Relaxed surfaces of CaYIn (P63/mmc)

Miller indices refer to the conventional cell with roughly a = 5.4 Å, c = 6.9 Å. A slab's termination, or an adsorbate's site, needn't be the most stable one. Unless it was free, the lattice is the bulk crystal's, which may come from another functional.

A (11-24) slab (12 Ca, 12 In and 12 Y atoms), relaxed in r2SCAN with the first 12 atoms held:
36
Lattice="9.3659 0 0 0 12.8335 0 0 0 22.578" pbc="T T F"
In 1.561 2.371 10.561
Y 7.805 2.371 10.561
Ca 0 5.58 10.561
Y 1.561 8.788 10.561
In 7.805 8.788 10.561
Ca 0 11.996 10.561
Y 3.122 0.093 12.017
In 6.244 0.093 12.017
Ca 4.683 3.301 12.017
In 3.122 6.509 12.017
Y 6.244 6.509 12.017
Ca 4.683 9.718 12.017
Ca 8.984 3.73 7.427
Ca 0.382 10.147 7.427
In 8.072 0.474 7.847
In 1.294 6.891 7.847
Y 1.693 0.754 8.015
Y 7.673 7.17 8.015
Ca 5.047 1.558 8.584
Ca 4.319 7.975 8.584
Y 3.089 4.712 9.202
In 6.202 4.738 9.176
Y 6.277 11.129 9.202
In 3.164 11.155 9.176
In 7.847 4.143 13.402
Y 1.594 4.169 13.376
In 1.519 10.559 13.402
Y 7.772 10.585 13.376
Ca 0.364 0.905 13.994
Ca 9.002 7.322 13.994
Y 6.376 1.71 14.563
Y 2.99 8.127 14.563
In 3.389 1.99 14.731
In 5.977 8.407 14.731
Ca 5.065 5.151 15.151
Ca 4.301 11.567 15.151

A (11-24) slab with O added as an adsorbate (12 Ca, 12 In, 1 O and 12 Y atoms), relaxed in r2SCAN with the first 18 atoms held:
37
Lattice="9.3659 0 0 0 12.8335 0 0 0 22.578" pbc="T T F"
Ca 8.984 3.73 6.177
Ca 0.382 10.147 6.177
In 8.072 0.474 6.597
In 1.294 6.891 6.597
Y 1.693 0.754 6.765
Y 7.673 7.17 6.765
Ca 5.047 1.558 7.334
Ca 4.319 7.975 7.334
In 6.202 4.738 7.926
In 3.164 11.155 7.926
Y 3.089 4.712 7.952
Y 6.277 11.129 7.952
In 1.561 2.371 9.311
Y 7.805 2.371 9.311
Ca 0 5.58 9.311
Y 1.561 8.788 9.311
In 7.805 8.788 9.311
Ca 0 11.996 9.311
In 3.217 6.451 10.435
Y 3.297 0.135 10.595
Ca 4.661 3.38 10.696
Ca 4.646 9.725 10.702
In 6.402 12.729 10.689
Y 6.272 6.573 10.784
In 1.55 10.691 12.017
In 7.79 4.071 12.11
Y 7.835 10.298 12.127
Y 1.549 4.538 12.372
Ca 0.42 1.025 12.496
Y 2.596 7.916 13.043
Y 6.322 1.602 13.181
In 3.368 2.078 13.387
In 5.724 8.358 13.492
O 1.367 6.294 13.583
Ca 8.588 6.818 13.698
Ca 5.07 5.062 13.907
Ca 4.088 11.502 13.856

A (11-24) slab (12 Ca, 12 In and 12 Y atoms), relaxed in r2SCAN with the first 18 atoms held:
36
Lattice="9.3659 0 0 0 12.8335 0 0 0 22.578" pbc="T T F"
Ca 8.984 3.73 6.177
Ca 0.382 10.147 6.177
In 8.072 0.474 6.597
In 1.294 6.891 6.597
Y 1.693 0.754 6.765
Y 7.673 7.17 6.765
Ca 5.047 1.558 7.334
Ca 4.319 7.975 7.334
In 6.202 4.738 7.926
In 3.164 11.155 7.926
Y 3.089 4.712 7.952
Y 6.277 11.129 7.952
In 1.561 2.371 9.311
Y 7.805 2.371 9.311
Ca 0 5.58 9.311
Y 1.561 8.788 9.311
In 7.805 8.788 9.311
Ca 0 11.996 9.311
Y 3.224 0.127 10.619
In 3.058 6.397 10.596
Y 6.145 6.543 10.622
In 6.31 12.813 10.598
Ca 4.707 3.332 10.668
Ca 4.661 9.749 10.668
Y 1.594 4.154 12.127
In 7.83 4.156 12.074
In 1.543 10.57 12.077
Y 7.778 10.57 12.125
Ca 0.47 0.851 12.72
Ca 8.904 7.269 12.721
Y 6.422 1.626 13.144
Y 2.95 8.04 13.147
In 3.448 1.987 13.398
In 5.923 8.403 13.399
Ca 5.121 5.11 13.844
Ca 4.251 11.53 13.841
